Relaxed crystal structures

Li4Cd5As5 (R3m), relaxed in r2SCAN:
{"group": "R3m", "cell": {"a": 4.403, "c": 54.286}, "sites": [["Li", "3a", 0, 0, 0], ["Li", "3a", 0, 0, 0.1977], ["Li", "3a", 0, 0, 0.4006], ["Li", "3a", 0, 0, 0.5987], ["Cd", "3a", 0, 0, 0.1021], ["Cd", "3a", 0, 0, 0.2991], ["Cd", "3a", 0, 0, 0.497], ["Cd", "3a", 0, 0, 0.6998], ["Cd", "3a", 0, 0, 0.8979], ["As", "3a", 0, 0, 0.05], ["As", "3a", 0, 0, 0.2493], ["As", "3a", 0, 0, 0.4487], ["As", "3a", 0, 0, 0.6495], ["As", "3a", 0, 0, 0.8487]]}

KCd2As2 (I4/mmm), relaxed in r2SCAN:
{"group": "I4/mmm", "cell": {"a": 4.517, "c": 12.547}, "sites": [["K", "2a", 0, 0, 0], ["Cd", "4d", 0, 0.5, 0.25], ["As", "4e", 0, 0, 0.3785]]}

CsCd2As2 (I4/mmm), relaxed in r2SCAN:
{"group": "I4/mmm", "cell": {"a": 4.484, "c": 14.793}, "sites": [["Cs", "2a", 0, 0, 0], ["Cd", "4d", 0, 0.5, 0.25], ["As", "4e", 0, 0, 0.3579]]}

K3Cd4As4 (I4/mmm), relaxed in r2SCAN:
{"group": "I4/mmm", "cell": {"a": 4.535, "c": 28.754}, "sites": [["K", "2a", 0, 0, 0], ["K", "4e", 0, 0, 0.292], ["Cd", "8g", 0, 0.5, 0.1107], ["As", "4e", 0, 0, 0.4438], ["As", "4e", 0, 0, 0.1687]]}

Cs3Cd4As4 (I4/mmm), relaxed in r2SCAN:
{"group": "I4/mmm", "cell": {"a": 4.582, "c": 32.54}, "sites": [["Cs", "2a", 0, 0, 0], ["Cs", "4e", 0, 0, 0.2919], ["Cd", "8g", 0, 0.5, 0.111], ["As", "4e", 0, 0, 0.4354], ["As", "4e", 0, 0, 0.1619]]}

Cs2Cd6As5 (I4/mmm), relaxed in r2SCAN:
{"group": "I4/mmm", "cell": {"a": 4.5, "c": 37.062}, "sites": [["Cs", "4e", 0, 0, 0.1502], ["Cd", "8g", 0, 0.5, 0.0481], ["Cd", "4d", 0, 0.5, 0.25], ["As", "2a", 0, 0, 0], ["As", "4e", 0, 0, 0.4117], ["As", "4e", 0, 0, 0.2933]]}

Cs3Cd4As4 (Pmm2), relaxed in r2SCAN:
{"group": "Pmm2", "cell": {"a": 9.138, "b": 4.562, "c": 8.76}, "sites": [["Cs", "2f", 0.2714, 0.5, 0.372], ["Cs", "1a", 0, 0, 0.6364], ["Cd", "2e", 0.2501, 0, -0.0081], ["Cd", "1b", 0, 0.5, 0.0044], ["Cd", "1d", 0.5, 0.5, -0.0222], ["As", "1a", 0, 0, 0.187], ["As", "1c", 0.5, 0, 0.1679], ["As", "2f", 0.2452, 0.5, 0.8132]]}

Cs2Cd6As5 (R-3m), relaxed in r2SCAN:
{"group": "R-3m", "cell": {"a": 4.494, "c": 65.326}, "sites": [["Cs", "6c", 0, 0, 0.4332], ["Cd", "6c", 0, 0, 0.0498], ["Cd", "6c", 0, 0, 0.3156], ["Cd", "6c", 0, 0, 0.182], ["As", "3a", 0, 0, 0], ["As", "6c", 0, 0, 0.275], ["As", "6c", 0, 0, 0.1392]]}

Cs2Cd3As3 (P4/nmm), relaxed in r2SCAN:
{"group": "P4/nmm", "origin": 2, "cell": {"a": 4.552, "c": 23.662}, "sites": [["Cd", "2a", 0.75, 0.25, 0], ["Cd", "4f", 0.75, 0.25, 0.3079], ["As", "2c", 0.25, 0.25, 0.0661], ["As", "2c", 0.25, 0.25, 0.2433], ["As", "2c", 0.25, 0.25, 0.6216], ["Cs", "2c", 0.25, 0.25, 0.8453], ["Cs", "2c", 0.25, 0.25, 0.4423]]}

Cs2Cd6As5 (Imm2), relaxed in r2SCAN:
{"group": "Imm2", "cell": {"a": 4.573, "b": 4.508, "c": 37.101}, "sites": [["Cs", "2a", 0, 0, 0.1474], ["Cs", "2a", 0, 0, 0.8545], ["Cd", "2b", 0, 0.5, 0.0467], ["Cd", "2b", 0, 0.5, 0.951], ["Cd", "2b", 0, 0.5, 0.5461], ["Cd", "2b", 0, 0.5, 0.4514], ["Cd", "2b", 0, 0.5, 0.7463], ["Cd", "2a", 0, 0, 0.2905], ["As", "2a", 0, 0, -0.0016], ["As", "2a", 0, 0, 0.4109], ["As", "2a", 0, 0, 0.586], ["As", "2a", 0, 0, 0.7026], ["As", "2b", 0, 0.5, 0.2364]]}

Cs2Cd6As5 (R3m), relaxed in r2SCAN:
{"group": "R3m", "cell": {"a": 4.486, "c": 66.826}, "sites": [["Cs", "3a", 0, 0, 0.5433], ["Cs", "3a", 0, 0, 0.6334], ["Cd", "3a", 0, 0, 0.3492], ["Cd", "3a", 0, 0, 0.0453], ["Cd", "3a", 0, 0, 0.7461], ["Cd", "3a", 0, 0, 0.1284], ["Cd", "3a", 0, 0, 0.8282], ["Cd", "3a", 0, 0, 0.255], ["As", "3a", 0, 0, 0.0053], ["As", "3a", 0, 0, 0.3951], ["As", "3a", 0, 0, 0.7848], ["As", "3a", 0, 0, 0.171], ["As", "3a", 0, 0, 0.9222]]}
